Relaxed point defects in Sc4Te5S (C2/m)

Each is one defect in a periodic cell, named by the atoms that it adds and removes. Nearby atoms may have rearranged, and its site needn't be the most stable one. Unless it was free, the lattice is the bulk crystal's, which may come from another functional.

One S vacancy (S5Sc24Te30, net moment 1 μB), relaxed in r2SCAN+rVV10:
59
Lattice="0 11.9311 0 -6.992 -17.8966 -7.8982 3.4482 53.6899 23.755" pbc="T T T"
Te -6.972 -5.966 -7.872
Sc -5.19 -1.989 -3.265
Sc -5.19 1.989 -3.265
Sc -4.983 -5.966 -3.21
Te -2.331 -1.988 -2.561
Te -2.331 1.988 -2.561
Te -2.26 5.966 -2.551
Te -5.59 0 -1.282
Te -5.624 3.997 -1.304
Te -5.624 7.935 -1.304
Te -3.174 5.966 1.312
Te -3.14 9.962 1.334
Te -3.14 13.9 1.334
Sc -0.424 9.774 1.913
Sc -0.424 14.088 1.913
Sc -0.486 5.966 2.072
Sc -3.781 11.931 3.24
Sc -3.574 7.955 3.295
Sc -3.574 15.908 3.295
S -0.886 15.919 3.964
S -0.886 19.874 3.964
Te -4.093 13.894 5.32
Te -4.102 17.897 5.34
Te -4.093 21.899 5.32
Sc -1.286 17.897 5.856
Sc -1.348 14.088 6.016
Sc -1.348 21.705 6.016
Te -1.792 23.862 7.902
Te -1.818 19.835 7.978
Te -1.818 27.89 7.978
Sc -2.264 25.823 9.992
Sc -2.332 29.828 10.045
Sc -2.264 33.833 9.992
Te 0.559 25.85 10.489
Te 0.488 29.828 10.48
Te 0.559 33.805 10.489
S -2.658 27.826 11.893
S -2.658 31.83 11.893
S -2.658 35.793 11.893
Sc 0.03 31.839 12.543
Sc 0.052 35.793 12.537
Sc 0.03 39.747 12.543
Sc -2.984 41.759 13.74
Sc -3.051 33.833 13.793
Sc -3.051 37.754 13.793
Te -0.347 33.808 14.527
Te -0.347 37.779 14.527
Te -0.318 41.759 14.521
Te -3.497 39.821 15.808
Te -3.497 43.697 15.808
Te 2.023 39.773 17.156
Te 2.023 43.744 17.156
Te 1.995 47.724 17.162
Te -1.214 41.759 18.445
Te -1.223 45.761 18.466
Te -1.223 49.688 18.466
Sc 1.646 45.713 19.141
Sc 1.646 49.736 19.141
Sc 1.624 53.69 19.146
